Relaxed structures from a DFT study of an adlayer of atomic Cl on Si/Ti-terminated Ti5Si3(0001)

They can include metastable forms and reference structures, such as a clean host or a free molecule. Learned potentials proposed many of the starting structures, and made any amorphous part.

A slab (Cl14Si36Ti54, net moment 1.1 μB), relaxed in rev-vdW-DF2 with the first 48 atoms held:
104
Lattice="12.894 0 0 -6.447 11.1665 0 0 0 25" pbc="T T F"
Si 6.447 0.807 6
Si 2.525 1.458 6
Si 10.369 1.458 6
Ti 0 1.858 6
Ti 4.838 2.793 6
Ti 8.056 2.793 6
Si 0 4.529 6
Si 3.922 5.18 6
Si 8.972 5.18 6
Ti 6.447 5.58 6
Ti -1.609 6.515 6
Ti 1.609 6.515 6
Si 6.447 8.251 6
Si -2.525 8.902 6
Si 2.525 8.902 6
Ti 0 9.303 6
Ti -4.838 10.237 6
Ti 4.838 10.237 6
Ti 4.298 0 7.276
Ti 8.596 0 7.276
Ti -2.149 3.722 7.276
Ti 2.149 3.722 7.276
Ti -4.298 7.444 7.276
Ti 4.298 7.444 7.276
Ti 1.609 0.929 8.552
Ti 11.285 0.929 8.552
Ti 6.447 1.864 8.552
Si 3.922 2.264 8.552
Si 8.972 2.264 8.552
Si 0 2.915 8.552
Ti 4.838 4.651 8.552
Ti 8.056 4.651 8.552
Ti 0 5.586 8.552
Si -2.525 5.987 8.552
Si 2.525 5.987 8.552
Si 6.447 6.637 8.552
Ti -1.609 8.373 8.552
Ti 1.609 8.373 8.552
Ti 6.447 9.308 8.552
Si -3.922 9.709 8.552
Si 3.922 9.709 8.552
Si 0 10.36 8.552
Ti 4.298 0 9.829
Ti 8.596 0 9.829
Ti -2.149 3.722 9.829
Ti 2.149 3.722 9.829
Ti -4.298 7.444 9.829
Ti 4.298 7.444 9.829
Ti 0.01 1.815 11.033
Ti 4.885 2.813 11.041
Ti 6.454 5.531 11.042
Ti -1.591 6.521 11.001
Ti 1.585 6.529 11.034
Ti 0.003 9.282 11
Ti 4.88 10.25 11.032
Si 2.55 1.469 11.11
Si 10.37 1.457 11.073
Ti 8.027 2.81 11.052
Si 3.917 5.183 11.096
Si 6.45 8.225 11.109
Ti -4.864 10.253 11.06
Si 6.455 0.78 11.185
Si -0.005 4.499 11.197
Si 8.999 5.186 11.186
Si -2.542 8.911 11.178
Si 2.548 8.92 11.198
Ti 4.308 0.042 12.451
Ti 8.627 0.106 12.464
Ti 10.668 3.642 12.463
Ti 2.208 3.734 12.453
Ti 4.32 7.387 12.454
Ti 8.56 7.412 12.454
Si 0.009 3.001 13.385
Si -2.508 5.981 13.408
Si -3.8 9.637 13.423
Si 3.853 9.658 13.385
Si 0.012 10.347 13.406
Ti 4.78 4.683 13.617
Ti 1.703 0.956 13.687
Ti 11.206 0.974 13.718
Si 3.874 2.233 13.67
Si 2.567 5.963 13.653
Si 6.448 6.692 13.677
Ti 6.472 9.212 13.69
Si 8.98 2.259 13.8
Ti -0.033 5.498 13.828
Ti -1.615 8.374 13.806
Ti 1.67 8.447 13.831
Ti 6.443 1.75 13.896
Ti 8.152 4.71 13.898
Cl 0.057 7.411 15.201
Cl 0.035 1.728 15.313
Cl 6.3 3.804 15.268
Cl -4.904 10.276 15.329
Cl 4.966 10.272 15.313
Cl 3.125 1.822 15.735
Cl 3.562 5.387 15.667
Cl 6.43 7.552 15.739
Cl 9.854 1.755 15.786
Cl 6.485 0.76 15.929
Cl -0.258 4.628 15.927
Cl 9.027 5.173 15.93
Cl -2.375 8.796 15.921
Cl 2.305 9.085 15.929

A slab (Cl14Si36Ti54, net moment 1.1 μB), relaxed in rev-vdW-DF2 with the first 48 atoms held:
104
Lattice="12.894 0 0 -6.447 11.1665 0 0 0 25" pbc="T T F"
Si 6.447 0.807 6
Si 2.525 1.458 6
Si 10.369 1.458 6
Ti 0 1.858 6
Ti 4.838 2.793 6
Ti 8.056 2.793 6
Si 0 4.529 6
Si 3.922 5.18 6
Si 8.972 5.18 6
Ti 6.447 5.58 6
Ti -1.609 6.515 6
Ti 1.609 6.515 6
Si 6.447 8.251 6
Si -2.525 8.902 6
Si 2.525 8.902 6
Ti 0 9.303 6
Ti -4.838 10.237 6
Ti 4.838 10.237 6
Ti 4.298 0 7.276
Ti 8.596 0 7.276
Ti -2.149 3.722 7.276
Ti 2.149 3.722 7.276
Ti -4.298 7.444 7.276
Ti 4.298 7.444 7.276
Ti 1.609 0.929 8.552
Ti 11.285 0.929 8.552
Ti 6.447 1.864 8.552
Si 3.922 2.264 8.552
Si 8.972 2.264 8.552
Si 0 2.915 8.552
Ti 4.838 4.651 8.552
Ti 8.056 4.651 8.552
Ti 0 5.586 8.552
Si -2.525 5.987 8.552
Si 2.525 5.987 8.552
Si 6.447 6.637 8.552
Ti -1.609 8.373 8.552
Ti 1.609 8.373 8.552
Ti 6.447 9.308 8.552
Si -3.922 9.709 8.552
Si 3.922 9.709 8.552
Si 0 10.36 8.552
Ti 4.298 0 9.829
Ti 8.596 0 9.829
Ti -2.149 3.722 9.829
Ti 2.149 3.722 9.829
Ti -4.298 7.444 9.829
Ti 4.298 7.444 9.829
Ti 0.065 1.79 10.947
Ti -0.017 9.196 10.937
Ti 7.995 2.75 10.983
Ti 6.384 5.54 10.99
Ti 1.512 6.546 10.954
Ti -4.835 10.295 11.007
Ti 4.911 2.836 11.069
Si 8.912 5.133 11.095
Ti -1.624 6.502 11.066
Si -2.571 8.882 11.116
Si 2.534 8.909 11.059
Ti 4.894 10.272 11.108
Si 6.443 0.704 11.21
Si 2.607 1.499 11.192
Si -0.044 4.482 11.176
Si 3.831 5.229 11.215
Si 10.353 1.537 11.277
Si 6.502 8.2 11.279
Ti 4.262 7.597 12.433
Ti 2.269 11.08 12.432
Ti -2.158 11.095 12.546
Ti 2.106 3.742 12.558
Ti -4.117 7.158 12.596
Ti -2.311 4.037 12.674
Si -0.235 2.783 13.264
Si 2.506 6.109 13.307
Si 0.109 10.275 13.282
Si 8.906 2.246 13.393
Si 6.374 6.617 13.387
Ti -1.566 8.335 13.447
Si -4.117 9.501 13.379
Ti -0.02 5.636 13.541
Si 3.796 2.176 13.561
Ti 7.667 4.475 13.6
Ti 1.562 0.88 13.673
Si 3.966 9.741 13.659
Ti 6.449 1.595 13.807
Ti 4.626 4.771 13.815
Ti 1.661 8.398 13.91
Ti 11.118 0.953 14.055
Ti 6.371 9.164 14.065
Cl 1.041 3.914 14.9
Si -3.465 6.446 14.931
Cl -2.503 10.072 14.878
Cl -1.875 4.817 15.019
Cl 6.031 3.445 15.199
Cl -0.176 7.396 15.18
Cl 0.115 0.08 15.389
Cl 2.881 1.63 15.705
Cl 6.649 0.54 15.838
Cl 3.848 5.457 15.858
Cl 8.204 5.016 16.02
Cl 2.461 8.842 15.979
Cl 10.278 1.491 16.075
Cl 6.312 8.187 16.087
Cl -3.05 7.513 16.705

A slab (Cl14Si36Ti54, net moment 1 μB), relaxed in rev-vdW-DF2 with the first 48 atoms held:
104
Lattice="12.894 0 0 -6.447 11.1665 0 0 0 25" pbc="T T F"
Si 6.447 0.807 6
Si 2.525 1.458 6
Si 10.369 1.458 6
Ti 0 1.858 6
Ti 4.838 2.793 6
Ti 8.056 2.793 6
Si 0 4.529 6
Si 3.922 5.18 6
Si 8.972 5.18 6
Ti 6.447 5.58 6
Ti -1.609 6.515 6
Ti 1.609 6.515 6
Si 6.447 8.251 6
Si -2.525 8.902 6
Si 2.525 8.902 6
Ti 0 9.303 6
Ti -4.838 10.237 6
Ti 4.838 10.237 6
Ti 4.298 0 7.276
Ti 8.596 0 7.276
Ti -2.149 3.722 7.276
Ti 2.149 3.722 7.276
Ti -4.298 7.444 7.276
Ti 4.298 7.444 7.276
Ti 1.609 0.929 8.552
Ti 11.285 0.929 8.552
Ti 6.447 1.864 8.552
Si 3.922 2.264 8.552
Si 8.972 2.264 8.552
Si 0 2.915 8.552
Ti 4.838 4.651 8.552
Ti 8.056 4.651 8.552
Ti 0 5.586 8.552
Si -2.525 5.987 8.552
Si 2.525 5.987 8.552
Si 6.447 6.637 8.552
Ti -1.609 8.373 8.552
Ti 1.609 8.373 8.552
Ti 6.447 9.308 8.552
Si -3.922 9.709 8.552
Si 3.922 9.709 8.552
Si 0 10.36 8.552
Ti 4.298 0 9.829
Ti 8.596 0 9.829
Ti -2.149 3.722 9.829
Ti 2.149 3.722 9.829
Ti -4.298 7.444 9.829
Ti 4.298 7.444 9.829
Ti 0.022 1.826 11.019
Ti 6.411 5.515 11.034
Ti -1.61 6.503 11.01
Ti 1.552 6.616 10.956
Ti 0.016 9.308 11.008
Si 2.561 1.471 11.095
Si 10.379 1.456 11.07
Ti 8.029 2.797 11.052
Ti 4.848 2.862 11.069
Si 3.841 5.231 11.149
Si 8.971 5.165 11.141
Si -2.514 8.887 11.143
Ti -4.838 10.235 11.07
Ti 4.95 10.27 11.066
Si 6.448 0.796 11.203
Si -0.013 4.502 11.207
Si 6.454 8.198 11.16
Si 2.582 8.976 11.196
Ti -4.249 7.376 12.409
Ti -2.141 11.103 12.422
Ti 8.644 0.164 12.488
Ti 10.596 3.635 12.466
Ti 2.146 3.665 12.562
Ti 4.297 7.438 12.553
Si 2.322 5.977 13.271
Si 3.985 2.103 13.424
Si -0.091 2.982 13.355
Si -2.498 5.973 13.45
Si -3.776 9.573 13.425
Si 3.882 9.719 13.405
Si 0.016 10.384 13.415
Ti 1.475 0.796 13.452
Si 6.515 6.714 13.518
Ti 4.719 4.653 13.585
Ti 6.521 9.252 13.706
Ti 11.206 0.963 13.794
Ti -1.564 8.343 13.816
Ti 1.667 8.537 13.814
Si 8.957 2.277 13.883
Ti -0.096 5.466 13.899
Ti 6.427 1.796 13.952
Ti 8.148 4.707 13.959
Cl 2.998 3.343 15.043
Cl 3.755 6.519 15.008
Cl 0.169 7.401 15.225
Cl 0.135 1.715 15.303
Cl 6.22 3.925 15.285
Cl -4.755 10.388 15.322
Cl 5.026 10.215 15.387
Cl 6.709 7.53 15.633
Cl 9.908 1.73 15.838
Cl -2.366 8.65 15.932
Cl 2.121 9.473 15.876
Cl 6.279 0.881 16.002
Cl -0.33 4.612 15.992
Cl 9.065 5.043 15.988

A slab (Cl14Si36Ti54, net moment 1.1 μB), relaxed in rev-vdW-DF2 with the first 48 atoms held:
104
Lattice="12.894 0 0 -6.447 11.1665 0 0 0 25" pbc="T T F"
Si 6.447 0.807 6
Si 2.525 1.458 6
Si 10.369 1.458 6
Ti 0 1.858 6
Ti 4.838 2.793 6
Ti 8.056 2.793 6
Si 0 4.529 6
Si 3.922 5.18 6
Si 8.972 5.18 6
Ti 6.447 5.58 6
Ti -1.609 6.515 6
Ti 1.609 6.515 6
Si 6.447 8.251 6
Si -2.525 8.902 6
Si 2.525 8.902 6
Ti 0 9.303 6
Ti -4.838 10.237 6
Ti 4.838 10.237 6
Ti 4.298 0 7.276
Ti 8.596 0 7.276
Ti -2.149 3.722 7.276
Ti 2.149 3.722 7.276
Ti -4.298 7.444 7.276
Ti 4.298 7.444 7.276
Ti 1.609 0.929 8.552
Ti 11.285 0.929 8.552
Ti 6.447 1.864 8.552
Si 3.922 2.264 8.552
Si 8.972 2.264 8.552
Si 0 2.915 8.552
Ti 4.838 4.651 8.552
Ti 8.056 4.651 8.552
Ti 0 5.586 8.552
Si -2.525 5.987 8.552
Si 2.525 5.987 8.552
Si 6.447 6.637 8.552
Ti -1.609 8.373 8.552
Ti 1.609 8.373 8.552
Ti 6.447 9.308 8.552
Si -3.922 9.709 8.552
Si 3.922 9.709 8.552
Si 0 10.36 8.552
Ti 4.298 0 9.829
Ti 8.596 0 9.829
Ti -2.149 3.722 9.829
Ti 2.149 3.722 9.829
Ti -4.298 7.444 9.829
Ti 4.298 7.444 9.829
Ti 0 1.818 11.045
Ti 4.874 2.814 11.048
Ti 8.021 2.814 11.049
Ti 6.447 5.538 11.048
Ti -1.59 6.526 11
Ti 1.59 6.526 11
Ti 0 9.281 11
Ti -4.872 10.257 11.047
Ti 4.872 10.257 11.046
Si 2.537 1.465 11.089
Si 10.357 1.464 11.087
Si 6.447 8.236 11.089
Si 6.447 0.781 11.182
Si 0 4.5 11.191
Si 3.899 5.193 11.182
Si 8.994 5.193 11.182
Si -2.55 8.917 11.191
Si 2.549 8.917 11.191
Ti 4.287 0.074 12.459
Ti 8.607 0.074 12.458
Ti 2.207 3.676 12.46
Ti 10.686 3.676 12.458
Ti 4.366 7.417 12.459
Ti 8.528 7.417 12.459
Si 0 3.025 13.406
Si -2.508 5.996 13.404
Si 2.507 5.996 13.404
Si -3.825 9.653 13.409
Si 3.826 9.654 13.407
Si 0 10.341 13.404
Ti 1.698 0.979 13.706
Ti 11.198 0.979 13.704
Si 3.897 2.25 13.736
Si 8.997 2.25 13.737
Si 6.447 6.667 13.734
Ti 6.448 9.206 13.705
Ti -0.002 5.533 13.82
Ti -1.651 8.398 13.818
Ti 1.654 8.401 13.82
Ti 6.447 1.732 13.883
Ti 4.722 4.718 13.882
Ti 8.17 4.718 13.881
Cl 0.003 7.442 15.201
Cl 0.001 1.742 15.318
Cl 6.446 3.724 15.299
Cl -4.936 10.293 15.319
Cl 4.938 10.294 15.318
Cl 3.091 1.783 15.762
Cl 9.805 1.783 15.761
Cl 6.447 7.597 15.761
Cl 6.447 0.685 15.901
Cl -0.016 4.651 15.928
Cl 3.812 5.242 15.9
Cl 9.079 5.242 15.899
Cl -2.411 8.843 15.927
Cl 2.409 8.856 15.928

A slab (Cl16Si36Ti54, net moment 1.1 μB), relaxed in rev-vdW-DF2 with the first 48 atoms held:
106
Lattice="12.894 0 0 -6.447 11.1665 0 0 0 25" pbc="T T F"
Si 6.447 0.807 6
Si 2.525 1.458 6
Si 10.369 1.458 6
Ti 0 1.858 6
Ti 4.838 2.793 6
Ti 8.056 2.793 6
Si 0 4.529 6
Si 3.922 5.18 6
Si 8.972 5.18 6
Ti 6.447 5.58 6
Ti -1.609 6.515 6
Ti 1.609 6.515 6
Si 6.447 8.251 6
Si -2.525 8.902 6
Si 2.525 8.902 6
Ti 0 9.303 6
Ti -4.838 10.237 6
Ti 4.838 10.237 6
Ti 4.298 0 7.276
Ti 8.596 0 7.276
Ti -2.149 3.722 7.276
Ti 2.149 3.722 7.276
Ti -4.298 7.444 7.276
Ti 4.298 7.444 7.276
Ti 1.609 0.929 8.552
Ti 11.285 0.929 8.552
Ti 6.447 1.864 8.552
Si 3.922 2.264 8.552
Si 8.972 2.264 8.552
Si 0 2.915 8.552
Ti 4.838 4.651 8.552
Ti 8.056 4.651 8.552
Ti 0 5.586 8.552
Si -2.525 5.987 8.552
Si 2.525 5.987 8.552
Si 6.447 6.637 8.552
Ti -1.609 8.373 8.552
Ti 1.609 8.373 8.552
Ti 6.447 9.308 8.552
Si -3.922 9.709 8.552
Si 3.922 9.709 8.552
Si 0 10.36 8.552
Ti 4.298 0 9.829
Ti 8.596 0 9.829
Ti -2.149 3.722 9.829
Ti 2.149 3.722 9.829
Ti -4.298 7.444 9.829
Ti 4.298 7.444 9.829
Ti -0.009 1.885 10.938
Ti -1.515 6.578 10.949
Ti -4.821 10.223 10.941
Ti 8.04 2.86 11.035
Ti 1.562 6.512 11.032
Ti -0.027 9.288 11.028
Ti 4.777 10.208 10.968
Si 2.571 1.478 11.094
Si 10.304 1.488 11.142
Si -0.008 4.507 11.13
Si 9.052 5.228 11.135
Ti 6.487 5.55 11.065
Si 6.444 8.192 11.141
Si -2.548 8.92 11.145
Si 2.481 8.879 11.053
Si 6.448 0.789 11.225
Ti 4.863 2.838 11.176
Si 3.899 5.217 11.212
Cl 12.867 0.007 12.42
Ti 4.226 0.022 12.517
Ti 2.09 3.648 12.474
Ti 4.2 7.638 12.479
Ti 2.265 10.996 12.475
Ti -2.098 3.654 12.578
Ti -4.318 7.506 12.572
Si -2.49 5.989 13.226
Si 8.894 2.131 13.351
Si 2.596 5.93 13.36
Si 6.311 6.714 13.381
Si 0.003 10.434 13.374
Ti 8.058 4.665 13.502
Si 3.879 2.259 13.706
Ti 0.019 5.489 13.729
Ti -1.646 8.404 13.705
Ti 1.644 8.381 13.748
Ti 1.704 0.956 13.762
Ti 11.157 0.963 13.834
Ti 6.449 1.757 13.84
Ti 4.792 4.718 13.836
Ti 6.435 9.226 13.792
Si -3.857 9.692 13.825
Si 0.034 2.926 13.855
Si 3.877 9.677 13.99
Cl 9.698 3.607 15.02
Cl 8.049 6.557 15.045
Cl 6.598 3.799 15.145
Cl -1.631 6.473 15.335
Cl 1.556 6.495 15.372
Cl -0.021 9.114 15.355
Cl 3.647 3.331 15.636
Cl 4.77 6.219 15.694
Cl 0.046 3.89 15.83
Cl -3.002 9.246 15.798
Cl 2.965 9.198 15.891
Cl 1.647 0.864 15.976
Cl 6.559 0.927 15.955
Cl 6.395 9.148 16.002
Cl 11.041 0.934 16.051

A slab (Cl16Si36Ti54, net moment 1.1 μB), relaxed in rev-vdW-DF2 with the first 48 atoms held:
106
Lattice="12.894 0 0 -6.447 11.1665 0 0 0 25" pbc="T T F"
Si 6.447 0.807 6
Si 2.525 1.458 6
Si 10.369 1.458 6
Ti 0 1.858 6
Ti 4.838 2.793 6
Ti 8.056 2.793 6
Si 0 4.529 6
Si 3.922 5.18 6
Si 8.972 5.18 6
Ti 6.447 5.58 6
Ti -1.609 6.515 6
Ti 1.609 6.515 6
Si 6.447 8.251 6
Si -2.525 8.902 6
Si 2.525 8.902 6
Ti 0 9.303 6
Ti -4.838 10.237 6
Ti 4.838 10.237 6
Ti 4.298 0 7.276
Ti 8.596 0 7.276
Ti -2.149 3.722 7.276
Ti 2.149 3.722 7.276
Ti -4.298 7.444 7.276
Ti 4.298 7.444 7.276
Ti 1.609 0.929 8.552
Ti 11.285 0.929 8.552
Ti 6.447 1.864 8.552
Si 3.922 2.264 8.552
Si 8.972 2.264 8.552
Si 0 2.915 8.552
Ti 4.838 4.651 8.552
Ti 8.056 4.651 8.552
Ti 0 5.586 8.552
Si -2.525 5.987 8.552
Si 2.525 5.987 8.552
Si 6.447 6.637 8.552
Ti -1.609 8.373 8.552
Ti 1.609 8.373 8.552
Ti 6.447 9.308 8.552
Si -3.922 9.709 8.552
Si 3.922 9.709 8.552
Si 0 10.36 8.552
Ti 4.298 0 9.829
Ti 8.596 0 9.829
Ti -2.149 3.722 9.829
Ti 2.149 3.722 9.829
Ti -4.298 7.444 9.829
Ti 4.298 7.444 9.829
Ti -0.006 1.895 10.932
Ti -1.522 6.575 10.944
Ti -4.816 10.228 10.944
Ti 8.032 2.871 11.029
Ti 1.551 6.521 11.03
Si 2.484 8.883 11.041
Ti -0.027 9.285 11.024
Ti 4.78 10.226 10.965
Si 2.579 1.477 11.101
Si 10.302 1.498 11.141
Ti 4.861 2.83 11.143
Si -0.009 4.511 11.128
Si 9.04 5.238 11.147
Si 6.447 8.215 11.127
Si 6.453 0.786 11.222
Si 3.889 5.213 11.179
Ti 6.462 5.58 11.165
Si -2.552 8.915 11.159
Cl 12.872 0.034 12.413
Ti 4.206 7.646 12.444
Ti 4.24 0.014 12.512
Ti 2.093 3.646 12.466
Ti 2.283 10.991 12.478
Ti -2.1 3.661 12.578
Ti 8.549 7.498 12.619
Si -2.468 5.998 13.226
Si 8.871 2.128 13.336
Si 2.627 5.922 13.334
Si 0.025 10.425 13.369
Ti 8.087 4.677 13.527
Si 6.278 6.767 13.537
Si 3.885 2.264 13.675
Ti 4.83 4.659 13.718
Ti 0.045 5.489 13.724
Ti -1.61 8.404 13.71
Ti 1.683 8.376 13.746
Ti 1.724 0.96 13.766
Ti 11.158 0.973 13.842
Ti 6.429 1.744 13.835
Si 0.043 2.926 13.848
Ti 6.467 9.267 13.773
Si -3.828 9.685 13.836
Si 3.913 9.678 13.981
Cl 9.731 3.527 14.999
Cl 6.601 3.78 15.129
Cl 8.223 6.472 15.147
Cl -1.56 6.484 15.336
Cl 1.64 6.462 15.366
Cl 0.038 9.101 15.359
Cl 5.042 6.334 15.509
Cl 3.623 3.492 15.581
Cl 0.051 3.888 15.824
Cl -2.941 9.265 15.798
Cl 3.033 9.167 15.895
Cl 1.746 0.92 15.98
Cl 6.398 0.921 15.956
Cl 6.519 9.196 15.988
Cl 11.107 0.901 16.066

A slab (Cl16Si36Ti54, net moment 0.9 μB), relaxed in rev-vdW-DF2 with the first 48 atoms held:
106
Lattice="12.894 0 0 -6.447 11.1665 0 0 0 25" pbc="T T F"
Si 6.447 0.807 6
Si 2.525 1.458 6
Si 10.369 1.458 6
Ti 0 1.858 6
Ti 4.838 2.793 6
Ti 8.056 2.793 6
Si 0 4.529 6
Si 3.922 5.18 6
Si 8.972 5.18 6
Ti 6.447 5.58 6
Ti -1.609 6.515 6
Ti 1.609 6.515 6
Si 6.447 8.251 6
Si -2.525 8.902 6
Si 2.525 8.902 6
Ti 0 9.303 6
Ti -4.838 10.237 6
Ti 4.838 10.237 6
Ti 4.298 0 7.276
Ti 8.596 0 7.276
Ti -2.149 3.722 7.276
Ti 2.149 3.722 7.276
Ti -4.298 7.444 7.276
Ti 4.298 7.444 7.276
Ti 1.609 0.929 8.552
Ti 11.285 0.929 8.552
Ti 6.447 1.864 8.552
Si 3.922 2.264 8.552
Si 8.972 2.264 8.552
Si 0 2.915 8.552
Ti 4.838 4.651 8.552
Ti 8.056 4.651 8.552
Ti 0 5.586 8.552
Si -2.525 5.987 8.552
Si 2.525 5.987 8.552
Si 6.447 6.637 8.552
Ti -1.609 8.373 8.552
Ti 1.609 8.373 8.552
Ti 6.447 9.308 8.552
Si -3.922 9.709 8.552
Si 3.922 9.709 8.552
Si 0 10.36 8.552
Ti 4.298 0 9.829
Ti 8.596 0 9.829
Ti -2.149 3.722 9.829
Ti 2.149 3.722 9.829
Ti -4.298 7.444 9.829
Ti 4.298 7.444 9.829
Ti 1.528 6.563 10.928
Ti -0.006 1.81 11.007
Ti -1.542 6.521 11
Si -2.501 8.888 11.015
Ti 0.029 9.242 10.999
Ti -4.861 10.251 11.021
Ti 4.877 10.266 11.007
Si 2.519 1.46 11.097
Si 10.361 1.462 11.064
Si 0.011 4.482 11.142
Si 6.442 8.254 11.098
Si 2.571 8.917 11.144
Si 6.438 0.766 11.167
Ti 4.821 2.8 11.202
Si 3.87 5.21 11.153
Si 9.002 5.208 11.167
Ti 6.433 5.591 11.202
Ti 8.053 2.794 11.292
Ti -4.216 7.64 12.413
Ti -2.279 10.999 12.413
Ti 8.655 0.013 12.468
Ti 10.765 3.664 12.465
Ti 2.152 3.653 12.587
Ti 4.36 7.476 12.588
Si 2.46 6.024 13.204
Si -2.598 5.976 13.301
Si -0.029 10.428 13.3
Ti 11.292 0.925 13.545
Ti 4.825 4.658 13.549
Ti 1.528 0.909 13.579
Si 3.87 2.031 13.597
Si 6.624 6.8 13.596
Ti 6.423 9.388 13.58
Ti 6.441 1.808 13.7
Si -0.031 2.982 13.717
Ti 8.103 4.685 13.702
Ti -0.046 5.525 13.695
Ti -1.719 8.436 13.742
Ti 1.638 8.443 13.695
Si 3.848 9.702 13.717
Si 9.068 2.213 13.796
Si -3.942 9.719 13.861
Cl 3.148 3.771 15.094
Cl 6.373 3.764 15.14
Cl 4.749 6.551 15.096
Cl 1.549 6.549 15.318
Cl -1.597 6.551 15.35
Cl -0.026 9.274 15.351
Cl 7.957 1.075 15.496
Cl 4.839 1.162 15.499
Cl 9.489 3.741 15.507
Cl 7.855 6.397 15.499
Cl -0.06 3.916 15.737
Cl 3.024 9.26 15.737
Cl 1.621 0.995 15.8
Cl 11.231 0.961 15.763
Cl -3.088 9.226 15.821
Cl 6.393 9.265 15.801

A slab (Cl16Si36Ti54, net moment 1.1 μB), relaxed in rev-vdW-DF2 with the first 48 atoms held:
106
Lattice="12.894 0 0 -6.447 11.1665 0 0 0 25" pbc="T T F"
Si 6.447 0.807 6
Si 2.525 1.458 6
Si 10.369 1.458 6
Ti 0 1.858 6
Ti 4.838 2.793 6
Ti 8.056 2.793 6
Si 0 4.529 6
Si 3.922 5.18 6
Si 8.972 5.18 6
Ti 6.447 5.58 6
Ti -1.609 6.515 6
Ti 1.609 6.515 6
Si 6.447 8.251 6
Si -2.525 8.902 6
Si 2.525 8.902 6
Ti 0 9.303 6
Ti -4.838 10.237 6
Ti 4.838 10.237 6
Ti 4.298 0 7.276
Ti 8.596 0 7.276
Ti -2.149 3.722 7.276
Ti 2.149 3.722 7.276
Ti -4.298 7.444 7.276
Ti 4.298 7.444 7.276
Ti 1.609 0.929 8.552
Ti 11.285 0.929 8.552
Ti 6.447 1.864 8.552
Si 3.922 2.264 8.552
Si 8.972 2.264 8.552
Si 0 2.915 8.552
Ti 4.838 4.651 8.552
Ti 8.056 4.651 8.552
Ti 0 5.586 8.552
Si -2.525 5.987 8.552
Si 2.525 5.987 8.552
Si 6.447 6.637 8.552
Ti -1.609 8.373 8.552
Ti 1.609 8.373 8.552
Ti 6.447 9.308 8.552
Si -3.922 9.709 8.552
Si 3.922 9.709 8.552
Si 0 10.36 8.552
Ti 4.298 0 9.829
Ti 8.596 0 9.829
Ti -2.149 3.722 9.829
Ti 2.149 3.722 9.829
Ti -4.298 7.444 9.829
Ti 4.298 7.444 9.829
Ti 0.002 9.193 10.925
Ti -0.003 1.849 10.999
Ti 7.968 2.766 10.979
Ti 6.414 5.515 11.007
Ti 1.588 6.547 10.989
Ti -4.887 10.275 10.99
Si 6.444 0.709 11.076
Si 2.545 1.469 11.131
Ti 4.91 2.809 11.115
Si 8.932 5.145 11.089
Ti -1.627 6.545 11.073
Si -2.581 8.905 11.107
Ti 4.897 10.285 11.107
Si 10.339 1.519 11.182
Si -0.025 4.543 11.213
Si 3.889 5.21 11.173
Si 6.477 8.211 11.158
Si 2.572 8.928 11.161
Ti 2.186 3.74 12.437
Ti 4.355 7.472 12.438
Ti 8.647 0.053 12.51
Ti 8.737 7.178 12.583
Ti -2.189 11.134 12.554
Ti -2.223 4.157 12.676
Si 0.009 10.28 13.204
Si -0.025 3.006 13.28
Si -4.003 9.547 13.288
Ti 6.441 1.735 13.426
Si 2.577 6.036 13.403
Si 9.113 2.374 13.51
Ti 7.662 4.49 13.453
Ti -1.647 8.36 13.474
Si 3.83 9.659 13.476
Ti 1.524 0.901 13.622
Si 3.758 2.166 13.615
Ti 11.222 0.991 13.728
Si 6.419 6.648 13.69
Ti 4.718 4.705 13.82
Ti 1.646 8.316 13.813
Ti 6.364 9.211 13.761
Ti 0.201 5.493 13.894
Si -3.532 6.45 14.924
Cl 7.503 0.128 14.968
Cl -1.906 4.873 15.035
Cl -0.245 7.493 15.147
Cl -1.861 10.19 15.059
Cl 6.145 3.208 15.176
Cl 0.007 1.807 15.347
Cl -4.897 10.284 15.321
Cl 4.876 10.35 15.413
Cl 3.12 1.904 15.696
Cl 9.805 1.935 15.661
Cl 6.387 7.686 15.744
Cl 1.021 4.758 15.911
Cl 4.122 5.364 15.893
Cl 2.514 8.383 15.924
Cl 8.207 4.961 15.98
Cl -3.117 7.552 16.674
